Relaxed surfaces of MnIr2 (I4/mmm)

Miller indices refer to the conventional cell with roughly a = 2.7 Å, c = 11.1 Å. A slab's termination, or an adsorbate's site, needn't be the most stable one. Unless it was free, the lattice is the bulk crystal's, which may come from another functional.

A (103) slab (20 Ir and 10 Mn atoms), relaxed in r2SCAN:
30
Lattice="5.4328 0 0 1.3701 6.9389 0 0 0 23.1464" pbc="T T F"
Mn 1.361 3.719 7.084
Mn 4.077 3.719 7.084
Ir 2.711 1.404 7.228
Ir 5.427 1.404 7.228
Ir 2.724 6.059 7.239
Ir 5.44 6.059 7.239
Mn 1.349 2.161 9.351
Mn 4.065 2.161 9.351
Ir 2.709 4.436 9.367
Ir 5.426 4.436 9.367
Ir 1.359 6.788 9.4
Ir 4.075 6.788 9.4
Mn 1.338 0.559 11.573
Mn 4.055 0.559 11.573
Ir 2.702 2.857 11.567
Ir 5.418 2.857 11.567
Ir 1.345 5.199 11.58
Ir 4.062 5.199 11.58
Ir 2.688 1.268 13.746
Ir 5.405 1.268 13.746
Ir 1.338 3.62 13.779
Ir 4.054 3.62 13.779
Mn 2.698 5.895 13.795
Mn 5.414 5.895 13.795
Ir 1.323 1.997 15.907
Ir 4.04 1.997 15.907
Ir 1.336 6.652 15.918
Ir 4.053 6.652 15.918
Mn 2.686 4.337 16.063
Mn 5.403 4.337 16.063

A (110) slab (12 Ir and 6 Mn atoms), relaxed in r2SCAN:
18
Lattice="3.836 0 0 -1.918 5.6166 0 0 0 23.938" pbc="T T F"
Mn 0 0 7.033
Ir 1.918 1.844 7.259
Ir 0 3.772 7.259
Mn 1.918 0 9.07
Ir 0 1.864 9.077
Ir 1.918 3.753 9.077
Mn 0 0 10.998
Ir 1.918 1.849 11.013
Ir 0 3.767 11.013
Mn 1.918 0 12.94
Ir 0 1.849 12.925
Ir 1.918 3.767 12.925
Mn 0 0 14.868
Ir 1.918 1.864 14.861
Ir 0 3.753 14.861
Ir 0 1.844 16.679
Ir 1.918 3.772 16.679
Mn 1.918 0 16.906

A (001) slab (8 Ir and 4 Mn atoms), relaxed in r2SCAN:
12
Lattice="3.836 0 0 0 3.8472 0 0 0 23.6276" pbc="T T F"
Ir 0 0 7.261
Ir 1.918 1.924 7.261
Mn 1.918 0 8.975
Mn 0 1.924 8.975
Ir 0 0 10.863
Ir 1.918 1.924 10.863
Ir 1.918 0 12.764
Ir 0 1.924 12.764
Mn 0 0 14.653
Mn 1.918 1.924 14.653
Ir 1.918 0 16.367
Ir 0 1.924 16.367

A (104) slab (44 Ir and 22 Mn atoms), relaxed in r2SCAN:
66
Lattice="5.4328 0 0 0.0317 15.6284 0 0 0 24.696" pbc="T T F"
Ir 2.709 0.804 7.28
Ir 5.425 0.804 7.28
Mn 1.348 3.055 7.418
Mn 4.064 3.055 7.418
Ir 0.011 5.358 7.849
Ir 2.727 5.358 7.849
Ir 1.365 7.633 8.164
Ir 4.081 7.633 8.164
Mn 0.025 9.96 8.367
Mn 2.741 9.96 8.367
Ir 1.381 12.271 8.879
Ir 4.098 12.271 8.879
Ir 2.738 14.508 8.979
Ir 5.455 14.508 8.979
Mn 1.348 1.217 9.406
Mn 4.064 1.217 9.406
Ir 2.709 3.491 9.761
Ir 5.426 3.491 9.761
Ir 1.357 5.8 10.087
Ir 4.074 5.8 10.087
Mn 2.718 8.097 10.37
Mn 5.435 8.097 10.37
Ir 1.362 10.356 10.72
Ir 4.078 10.356 10.72
Ir 2.729 12.669 11.127
Ir 5.445 12.669 11.127
Mn 1.368 14.937 11.288
Mn 4.085 14.937 11.288
Ir 2.7 1.597 11.661
Ir 5.416 1.597 11.661
Ir 1.343 3.916 12.044
Ir 4.059 3.916 12.044
Mn 2.708 6.186 12.348
Mn 5.425 6.186 12.348
Ir 1.358 8.456 12.652
Ir 4.074 8.456 12.652
Ir 2.717 10.774 13.035
Ir 5.433 10.774 13.035
Mn 1.364 13.063 13.408
Mn 4.08 13.063 13.408
Ir 2.72 15.331 13.569
Ir 5.436 15.331 13.569
Ir 1.339 2.016 13.976
Ir 4.055 2.016 13.976
Mn 2.699 4.274 14.326
Mn 5.415 4.274 14.326
Ir 1.343 6.571 14.609
Ir 4.06 6.571 14.609
Ir 2.708 8.88 14.935
Ir 5.424 8.88 14.935
Mn 1.353 11.155 15.29
Mn 4.069 11.155 15.29
Ir 2.71 13.492 15.717
Ir 5.427 13.492 15.717
Ir 1.319 0.1 15.817
Ir 4.036 0.1 15.817
Mn 2.676 2.411 16.329
Mn 5.392 2.411 16.329
Ir 1.336 4.739 16.532
Ir 4.052 4.739 16.532
Ir 2.69 7.013 16.847
Ir 5.406 7.013 16.847
Mn 1.353 9.316 17.278
Mn 4.069 9.316 17.278
Ir 2.708 11.567 17.416
Ir 5.425 11.567 17.416

A (102) slab (36 Ir and 18 Mn atoms), relaxed in r2SCAN with the first 18 atoms held:
54
Lattice="5.4328 0 0 0.0158 12.478 0 0 0 24.9052" pbc="T T F"
Ir 1.354 7.86 10.828
Ir 4.071 7.86 10.828
Ir 2.708 5.535 11.212
Ir 5.425 5.535 11.212
Mn 1.346 3.282 11.632
Mn 4.063 3.282 11.632
Ir 2.701 1.03 12.051
Ir 5.417 1.03 12.051
Ir 1.354 11.183 12.435
Ir 4.071 11.183 12.435
Mn 2.708 8.93 12.854
Mn 5.425 8.93 12.854
Ir 1.346 6.677 13.274
Ir 4.063 6.677 13.274
Ir 2.701 4.352 13.658
Ir 5.417 4.352 13.658
Mn 1.338 2.1 14.077
Mn 4.055 2.1 14.077
Ir 2.709 3.311 7.267
Ir 5.426 3.311 7.267
Ir 1.355 1.102 7.636
Ir 4.072 1.102 7.636
Mn 0.023 11.265 7.892
Mn 2.739 11.265 7.892
Ir 1.358 9.02 8.43
Ir 4.074 9.02 8.43
Ir 2.72 6.77 8.817
Ir 5.436 6.77 8.817
Mn 1.349 4.504 9.13
Mn 4.066 4.504 9.13
Ir 2.705 2.209 9.635
Ir 5.421 2.209 9.635
Ir 1.36 12.352 10.011
Ir 4.077 12.352 10.011
Mn 2.721 10.124 10.387
Mn 5.437 10.124 10.387
Ir 2.713 12.336 14.485
Ir 5.429 12.336 14.485
Ir 1.348 10.021 14.861
Ir 4.065 10.021 14.861
Mn 2.703 7.762 15.29
Mn 5.419 7.762 15.29
Ir 1.341 5.429 15.75
Ir 4.058 5.429 15.75
Ir 2.701 3.162 16.057
Ir 5.417 3.162 16.057
Mn 1.326 0.939 16.596
Mn 4.043 0.939 16.596
Ir 2.697 11.114 16.862
Ir 5.414 11.114 16.862
Ir 1.342 8.872 17.279
Ir 4.058 8.872 17.279
Mn 2.658 6.647 17.631
Mn 5.374 6.647 17.631

A (318) slab (28 Ir and 14 Mn atoms), relaxed in r2SCAN:
42
Lattice="7.0729 0 0 -3.145 8.0017 0 0 0 24.3001" pbc="T T F"
Ir 3.009 1.002 7.312
Mn 5.515 0.327 7.435
Ir -2.162 7.378 7.744
Ir 0.361 6.567 7.973
Mn 2.862 5.693 8.055
Ir -1.657 4.898 8.459
Ir 0.85 4.066 8.655
Mn 3.394 3.156 8.769
Ir 5.902 2.39 9.079
Ir 1.347 1.524 9.216
Mn 3.95 0.601 9.609
Ir 3.339 7.787 9.837
Ir -1.186 6.915 10.149
Mn 1.344 6.037 10.331
Ir 3.814 5.19 10.566
Ir -0.653 4.372 10.893
Mn 1.841 3.491 11.022
Ir 4.352 2.636 11.279
Ir -0.16 1.808 11.513
Mn 2.352 0.95 11.743
Ir 4.892 0.064 12.008
Ir -2.763 7.263 12.293
Mn -0.224 6.377 12.557
Ir 2.289 5.518 12.787
Ir 4.849 4.691 13.021
Mn 0.288 3.835 13.278
Ir 2.782 2.955 13.408
Ir 5.388 2.136 13.734
Mn 0.784 1.289 13.97
Ir 3.314 0.412 14.151
Ir 2.717 7.541 14.463
Mn -1.821 6.726 14.691
Ir 0.782 5.803 15.085
Ir 3.3 4.937 15.221
Mn -1.265 4.17 15.53
Ir 1.279 3.261 15.645
Ir 3.785 2.429 15.842
Mn 6.339 1.633 16.244
Ir 1.767 0.76 16.327
Ir 1.145 7.95 16.556
Mn 3.686 7.001 16.865
Ir -0.881 6.325 16.988

A (316) slab (28 Ir and 14 Mn atoms), relaxed in r2SCAN:
42
Lattice="7.0729 0 0 2.8999 7.4997 0 0 0 24.4993" pbc="T T F"
Mn 4.92 6.773 7.188
Ir 3.183 1.621 7.294
Ir 4.078 4.129 7.289
Mn 6.567 4.64 7.879
Ir 5.617 2.134 8.035
Ir 7.557 7.106 8.042
Mn 1.095 2.547 8.594
Ir 2.027 5.094 8.647
Ir 0.087 0.11 8.742
Mn 2.625 0.456 9.531
Ir 3.569 2.956 9.54
Ir 4.542 5.479 9.504
Ir 6.162 3.395 10.311
Mn 7.083 5.871 10.283
Ir 5.128 0.862 10.369
Mn 1.582 3.817 11.042
Ir 0.638 1.331 11.09
Ir 2.527 6.302 11.079
Ir 5.099 6.728 11.846
Mn 3.148 1.741 11.859
Ir 4.098 4.225 11.864
Ir 6.658 4.652 12.635
Mn 7.608 7.136 12.641
Ir 5.657 2.148 12.654
Ir 0.146 0.046 13.409
Ir 1.156 2.575 13.42
Mn 2.101 5.06 13.457
Ir 2.729 0.515 14.13
Mn 3.673 3.006 14.216
Ir 4.595 5.482 14.188
Mn 5.232 0.921 14.968
Ir 6.214 3.397 14.995
Ir 7.187 5.921 14.96
Ir 0.696 1.266 15.757
Ir 1.656 3.782 15.853
Mn 2.589 6.329 15.905
Ir 3.2 1.77 16.457
Ir 5.139 6.743 16.464
Mn 4.189 4.237 16.621
Ir 6.678 4.747 17.21
Ir 7.573 7.255 17.205
Mn 5.836 2.104 17.311

A (100) slab (32 Ir and 16 Mn atoms), relaxed in r2SCAN:
48
Lattice="5.4328 0 0 0 11.2333 0 0 0 23.8274" pbc="T T F"
Mn 2.657 0 7.289
Mn 5.373 0 7.289
Ir 2.71 3.919 7.295
Ir 5.426 3.919 7.295
Ir 2.71 7.314 7.295
Ir 5.426 7.314 7.295
Ir 1.354 1.947 8.417
Ir 4.07 1.947 8.417
Ir 1.354 9.286 8.417
Ir 4.07 9.286 8.417
Mn 1.347 5.617 8.604
Mn 4.063 5.617 8.604
Mn 2.713 0 9.854
Mn 5.429 0 9.854
Ir 0.006 3.781 9.932
Ir 2.722 3.781 9.932
Ir 0.006 7.452 9.932
Ir 2.722 7.452 9.932
Ir 1.365 1.831 11.229
Ir 4.081 1.831 11.229
Ir 1.365 9.402 11.229
Ir 4.081 9.402 11.229
Mn 1.354 5.617 11.282
Mn 4.071 5.617 11.282
Mn 0.016 0 12.546
Mn 2.732 0 12.546
Ir 0.005 3.785 12.598
Ir 2.721 3.785 12.598
Ir 0.005 7.448 12.598
Ir 2.721 7.448 12.598
Ir 1.364 1.836 13.895
Ir 4.081 1.836 13.895
Ir 1.364 9.398 13.895
Ir 4.081 9.398 13.895
Mn 1.374 5.617 13.973
Mn 4.09 5.617 13.973
Mn 0.023 0 15.223
Mn 2.74 0 15.223
Ir 0.016 3.669 15.41
Ir 2.732 3.669 15.41
Ir 0.016 7.564 15.41
Ir 2.732 7.564 15.41
Ir 1.377 1.698 16.532
Ir 4.093 1.698 16.532
Mn 1.43 5.617 16.539
Mn 4.146 5.617 16.539
Ir 1.377 9.535 16.532
Ir 4.093 9.535 16.532

A (219) slab (48 Ir and 24 Mn atoms), relaxed in r2SCAN:
72
Lattice="8.9138 0 0 -3.1457 10.6753 0 0 0 23.9391" pbc="T T F"
Mn 3.5 4.298 7.125
Mn -2.53 9.636 7.125
Ir 7.556 0.82 7.347
Ir 5.554 2.57 7.302
Ir 1.527 6.158 7.347
Ir -0.475 7.908 7.302
Mn 1.046 1.544 7.999
Mn 3.93 6.882 7.999
Ir 7.939 3.294 8.132
Ir 5.885 5.031 8.086
Ir 1.909 8.631 8.132
Ir -0.145 10.369 8.086
Ir 5.43 0.451 8.817
Ir -0.6 5.789 8.817
Ir 3.431 2.244 8.853
Mn 1.436 4.07 8.896
Ir 6.315 7.582 8.853
Mn 4.32 9.408 8.896
Mn 7.896 1.267 9.813
Ir 3.833 4.837 9.778
Mn 1.867 6.604 9.813
Ir -2.197 10.175 9.778
Ir 5.889 3.037 9.85
Ir -0.141 8.375 9.85
Ir 3.431 0.243 10.689
Ir 1.398 2.042 10.656
Mn -0.607 3.806 10.68
Ir 6.315 5.581 10.689
Ir 4.282 7.38 10.656
Mn 2.277 9.144 10.68
Mn 5.82 0.997 11.52
Ir 3.824 2.773 11.521
Ir 1.801 4.567 11.542
Mn -0.21 6.334 11.52
Ir -2.205 8.11 11.521
Ir 4.685 9.905 11.542
Ir 8.235 1.767 12.419
Mn 6.24 3.543 12.419
Ir 4.228 5.31 12.397
Ir 2.205 7.105 12.419
Mn 0.21 8.88 12.419
Ir -1.802 10.648 12.397
Mn 3.752 0.734 13.259
Ir 1.747 2.497 13.283
Ir -0.286 4.297 13.25
Mn 6.636 6.071 13.259
Ir 4.631 7.835 13.283
Ir 2.598 9.634 13.25
Ir 6.17 1.502 14.089
Mn 4.163 3.273 14.126
Ir 0.14 6.84 14.089
Mn -1.867 8.61 14.126
Ir 2.196 5.04 14.161
Ir 5.08 10.378 14.161
Mn 1.709 0.47 15.044
Mn 4.593 5.807 15.044
Ir -0.285 2.296 15.087
Ir 6.629 4.088 15.122
Ir 2.599 7.633 15.087
Ir 0.599 9.426 15.122
Ir 4.12 1.246 15.807
Ir -1.909 6.584 15.807
Mn 2.099 2.995 15.94
Ir 0.145 4.846 15.853
Mn 4.983 8.333 15.94
Ir 3.029 10.184 15.853
Ir 6.505 1.97 16.637
Ir 4.503 3.72 16.592
Ir 0.475 7.307 16.637
Ir -1.527 9.057 16.592
Mn 8.559 0.242 16.814
Mn 2.53 5.579 16.814

A (102) slab (36 Ir and 18 Mn atoms), relaxed in r2SCAN:
54
Lattice="5.4328 0 0 0.0158 12.478 0 0 0 25.3244" pbc="T T F"
Mn 0.101 12.393 7.31
Ir 1.373 10.137 7.648
Ir 4.085 10.143 7.65
Ir 0.017 7.933 8.043
Ir 2.727 7.899 8.052
Mn 1.377 5.605 8.304
Mn 4.094 5.613 8.304
Ir 5.428 3.38 8.847
Ir 2.715 3.373 8.857
Ir 1.365 1.127 9.219
Ir 4.067 1.128 9.2
Mn 2.723 11.338 9.501
Mn 5.441 11.27 9.633
Ir 1.367 9.02 10.045
Ir 4.073 9.022 10.039
Ir 2.716 6.695 10.432
Ir 5.43 6.702 10.424
Mn 1.36 4.465 10.806
Mn 4.076 4.46 10.81
Ir 5.427 2.186 11.239
Ir 2.704 2.206 11.296
Ir 1.37 12.347 11.648
Ir 4.076 12.342 11.624
Mn 2.72 10.115 12.036
Mn 5.44 10.102 12.054
Ir 1.353 7.851 12.466
Ir 4.069 7.86 12.463
Ir 2.71 5.535 12.861
Ir 5.426 5.544 12.858
Mn 1.34 3.293 13.271
Mn 4.059 3.28 13.289
Ir 5.409 1.048 13.677
Ir 2.704 1.053 13.701
Ir 4.075 11.189 14.029
Ir 1.352 11.209 14.085
Mn 2.703 8.935 14.514
Mn 5.419 8.93 14.519
Ir 1.349 6.693 14.9
Ir 4.063 6.699 14.892
Ir 2.706 4.373 15.286
Ir 5.413 4.375 15.279
Mn 1.338 2.125 15.692
Mn 4.056 2.057 15.824
Ir 2.712 12.266 16.124
Ir 5.414 12.268 16.106
Ir 1.352 10.015 16.477
Ir 4.064 10.022 16.467
Mn 2.685 7.781 17.02
Mn 5.402 7.79 17.021
Ir 1.329 5.462 17.282
Ir 4.053 5.496 17.272
Ir 2.694 3.252 17.675
Ir 5.406 3.258 17.676
Mn 1.245 1.002 18.014

A (116) slab (32 Ir and 16 Mn atoms), relaxed in r2SCAN:
48
Lattice="7.6944 0 0 0 8.0408 0 0 0 25.0762" pbc="T T F"
Mn 0 5.518 7.119
Ir 0 2.855 7.338
Ir 0 0.209 7.357
Mn 1.961 6.894 8.479
Mn 5.734 6.894 8.479
Ir 1.9 1.532 8.589
Ir 5.795 1.532 8.589
Ir 1.884 4.215 8.561
Ir 5.81 4.215 8.561
Ir 3.847 2.876 9.72
Mn 3.847 0.236 9.805
Ir 3.847 5.538 9.816
Mn 0 0.21 9.877
Ir 0 5.594 9.852
Ir 0 2.875 9.962
Mn 1.933 1.58 11.204
Mn 5.762 1.58 11.204
Ir 1.921 4.246 11.23
Ir 5.774 4.246 11.23
Ir 1.936 6.953 11.193
Ir 5.758 6.953 11.193
Ir 3.847 0.272 12.53
Mn 3.847 2.945 12.493
Ir 0 5.607 12.547
Ir 3.847 5.617 12.518
Ir 0 0.262 12.558
Mn 0 2.933 12.583
Ir 1.927 1.632 13.846
Ir 5.768 1.632 13.846
Mn 1.915 4.298 13.872
Mn 5.78 4.298 13.872
Ir 1.911 6.966 13.883
Ir 5.783 6.966 13.883
Ir 3.847 3.003 15.114
Ir 3.847 0.284 15.224
Mn 3.847 5.668 15.199
Ir 0 0.34 15.26
Mn 0 5.643 15.272
Ir 0 3.002 15.357
Ir 1.963 1.663 16.515
Ir 5.732 1.663 16.515
Ir 1.948 4.347 16.488
Ir 5.747 4.347 16.488
Mn 1.887 7.025 16.598
Mn 5.808 7.025 16.598
Ir 3.847 3.024 17.738
Ir 3.847 5.67 17.719
Mn 3.847 0.361 17.958

A (213) slab (36 Ir and 18 Mn atoms), relaxed in r2SCAN:
54
Lattice="8.0408 0 0 0.1942 8.9117 0 0 0 23.5905" pbc="T T F"
Mn 1.333 3.609 7.159
Mn 5.451 8.065 7.159
Ir 4.089 3.747 7.298
Ir 6.758 3.802 7.327
Ir 8.207 8.203 7.298
Ir 2.835 8.258 7.327
Ir 3.948 1.321 8.25
Mn 6.639 1.315 8.18
Mn 2.716 5.771 8.18
Ir 8.065 5.777 8.25
Ir 1.234 1.294 8.348
Ir 5.352 5.749 8.348
Ir 2.668 3.319 9.475
Ir 5.383 3.274 9.521
Mn 8.037 3.309 9.492
Ir 1.46 7.73 9.521
Mn 4.113 7.765 9.492
Ir 6.785 7.774 9.475
Mn 5.289 0.907 10.605
Mn 1.366 5.363 10.605
Ir 2.633 0.899 10.659
Ir 7.942 0.922 10.672
Ir 4.018 5.377 10.672
Ir 6.75 5.355 10.659
Ir 3.994 2.924 11.809
Mn 6.668 2.944 11.795
Ir 1.302 2.963 11.781
Mn 2.745 7.399 11.795
Ir 5.419 7.419 11.781
Ir 8.112 7.38 11.809
Ir 1.277 0.51 12.918
Ir 6.586 0.533 12.931
Ir 2.663 4.988 12.931
Ir 5.395 4.966 12.918
Mn 3.93 0.525 12.986
Mn 8.047 4.981 12.986
Ir 2.628 2.569 14.115
Mn 5.3 2.578 14.099
Ir 7.954 2.613 14.07
Mn 1.377 7.034 14.099
Ir 6.746 7.024 14.115
Ir 4.031 7.069 14.07
Ir 7.985 0.138 15.243
Ir 4.061 4.594 15.243
Ir 5.271 0.11 15.341
Ir 1.348 4.566 15.341
Mn 2.58 0.116 15.411
Mn 6.697 4.572 15.411
Ir 1.206 2.14 16.292
Ir 6.578 2.085 16.264
Ir 2.655 6.541 16.264
Ir 5.324 6.596 16.292
Mn 3.963 2.278 16.431
Mn 8.08 6.734 16.431

A (109) slab (36 Ir and 18 Mn atoms), relaxed in r2SCAN:
54
Lattice="5.4328 0 0 -1.3226 13.4524 0 0 0 25.6129" pbc="T T F"
Ir -0.01 1.491 7.273
Ir 2.706 1.491 7.273
Mn 1.352 3.538 8.22
Mn 4.069 3.538 8.22
Ir 1.383 12.564 8.439
Ir 4.099 12.564 8.439
Mn 1.351 1.093 9.413
Mn 4.068 1.093 9.413
Ir 0.017 5.565 9.483
Ir 2.734 5.565 9.483
Ir 1.381 10.127 9.52
Ir 4.097 10.127 9.52
Ir 1.376 7.619 10.438
Ir 4.093 7.619 10.438
Ir -0.005 3.119 10.542
Ir 2.712 3.119 10.542
Mn 0.023 12.064 10.538
Mn 2.739 12.064 10.538
Mn 0.015 9.611 11.63
Mn 2.732 9.611 11.63
Ir -0.005 0.651 11.665
Ir 2.711 0.651 11.665
Ir 1.365 5.133 11.73
Ir 4.081 5.133 11.73
Ir 1.35 2.678 12.827
Ir 4.066 2.678 12.827
Mn 0.008 7.158 12.806
Mn 2.724 7.158 12.806
Ir 1.382 11.639 12.786
Ir 4.099 11.639 12.786
Ir 1.344 0.214 13.948
Ir 4.06 0.214 13.948
Ir 1.367 9.184 13.883
Ir 4.084 9.184 13.883
Mn 0.001 4.706 13.983
Mn 2.717 4.706 13.983
Mn -0.007 2.253 15.075
Mn 2.71 2.253 15.075
Ir 0.021 11.198 15.071
Ir 2.737 11.198 15.071
Ir 1.356 6.698 15.175
Ir 4.073 6.698 15.175
Ir 1.352 4.19 16.093
Ir 4.068 4.19 16.093
Ir -0.001 8.752 16.13
Ir 2.715 8.752 16.13
Mn 1.381 13.223 16.2
Mn 4.097 13.223 16.2
Ir 1.35 1.753 17.173
Ir 4.066 1.753 17.173
Mn 1.38 10.779 17.393
Mn 4.096 10.779 17.393
Ir 0.026 12.826 18.34
Ir 2.742 12.826 18.34

A (1 0 11) slab (44 Ir and 22 Mn atoms), relaxed in r2SCAN:
66
Lattice="5.4328 0 0 1.4018 15.9611 0 0 0 26.3779" pbc="T T F"
Ir 2.707 1.238 7.277
Ir 5.423 1.238 7.277
Ir 1.393 14.757 8.262
Ir 4.11 14.757 8.262
Mn 1.352 3.212 8.371
Mn 4.069 3.212 8.371
Ir 1.387 12.249 9.161
Ir 4.103 12.249 9.161
Mn 1.352 0.694 9.384
Mn 4.069 0.694 9.384
Ir 2.736 5.129 9.768
Ir 5.452 5.129 9.768
Ir 1.38 9.673 10.099
Ir 4.096 9.673 10.099
Mn 2.75 14.098 10.325
Mn 5.466 14.098 10.325
Ir 2.712 2.624 10.667
Ir 5.428 2.624 10.667
Ir 1.376 7.112 10.869
Ir 4.093 7.112 10.869
Mn 2.739 11.558 11.224
Mn 5.456 11.558 11.224
Ir 2.711 0.093 11.594
Ir 5.427 0.093 11.594
Ir 1.366 4.556 11.984
Ir 4.083 4.556 11.984
Mn 2.731 9.033 12.172
Mn 5.447 9.033 12.172
Ir 1.387 13.5 12.536
Ir 4.103 13.5 12.536
Ir 1.351 2.02 12.914
Ir 4.068 2.02 12.914
Mn 2.724 6.496 13.189
Mn 5.441 6.496 13.189
Ir 1.381 10.971 13.463
Ir 4.097 10.971 13.463
Ir 2.747 15.453 13.841
Ir 5.464 15.453 13.841
Mn 2.718 3.959 14.206
Mn 5.434 3.959 14.206
Ir 1.366 8.436 14.394
Ir 4.082 8.436 14.394
Ir 2.738 12.898 14.784
Ir 5.454 12.898 14.784
Mn 2.709 1.433 15.154
Mn 5.426 1.433 15.154
Ir 1.356 5.879 15.509
Ir 4.072 5.879 15.509
Ir 2.737 10.367 15.71
Ir 5.453 10.367 15.71
Mn 1.384 14.855 16.053
Mn 4.101 14.855 16.053
Ir 1.353 3.318 16.279
Ir 4.069 3.318 16.279
Ir 2.713 7.862 16.61
Ir 5.429 7.862 16.61
Mn 1.38 12.297 16.994
Mn 4.096 12.297 16.994
Ir 1.345 0.742 17.217
Ir 4.062 0.742 17.217
Mn 1.38 9.779 18.007
Mn 4.096 9.779 18.007
Ir 2.741 14.195 18.116
Ir 5.457 14.195 18.116
Ir 2.742 11.754 19.101
Ir 5.459 11.754 19.101

A (107) slab (32 Ir and 16 Mn atoms), relaxed in r2SCAN with the first 20 atoms held:
48
Lattice="5.4328 0 0 1.3859 11.0425 0 0 0 25.7878" pbc="T T F"
Mn 2.732 10.391 10.821
Mn 5.449 10.391 10.821
Ir 1.362 5.944 11.305
Ir 4.079 5.944 11.305
Ir 2.708 1.457 11.719
Ir 5.425 1.457 11.719
Mn 2.724 8.052 12.203
Mn 5.441 8.052 12.203
Ir 1.354 3.606 12.687
Ir 4.071 3.606 12.687
Ir 1.37 10.16 13.101
Ir 4.086 10.16 13.101
Mn 2.716 5.714 13.585
Mn 5.433 5.714 13.585
Ir 1.346 1.267 14.068
Ir 4.063 1.267 14.068
Ir 1.362 7.822 14.483
Ir 4.079 7.822 14.483
Mn 2.708 3.375 14.966
Mn 5.425 3.375 14.966
Ir 2.709 1.826 7.275
Ir 5.426 1.826 7.275
Mn 1.361 3.979 8.009
Mn 4.077 3.979 8.009
Ir 1.373 10.648 8.685
Ir 4.089 10.648 8.685
Ir 2.734 6.142 9.041
Ir 5.45 6.142 9.041
Mn 1.352 1.684 9.448
Mn 4.068 1.684 9.448
Ir 1.38 8.29 9.772
Ir 4.096 8.29 9.772
Ir 2.713 3.81 10.363
Ir 5.429 3.81 10.363
Ir 2.728 9.956 15.425
Ir 5.445 9.956 15.425
Ir 1.344 5.476 16.016
Ir 4.061 5.476 16.016
Mn 2.703 1.04 16.339
Mn 5.42 1.04 16.339
Ir 2.707 7.624 16.747
Ir 5.423 7.624 16.747
Ir 1.351 3.118 17.103
Ir 4.068 3.118 17.103
Mn 1.364 9.787 17.778
Mn 4.08 9.787 17.778
Ir 1.346 0.898 18.513
Ir 4.062 0.898 18.513
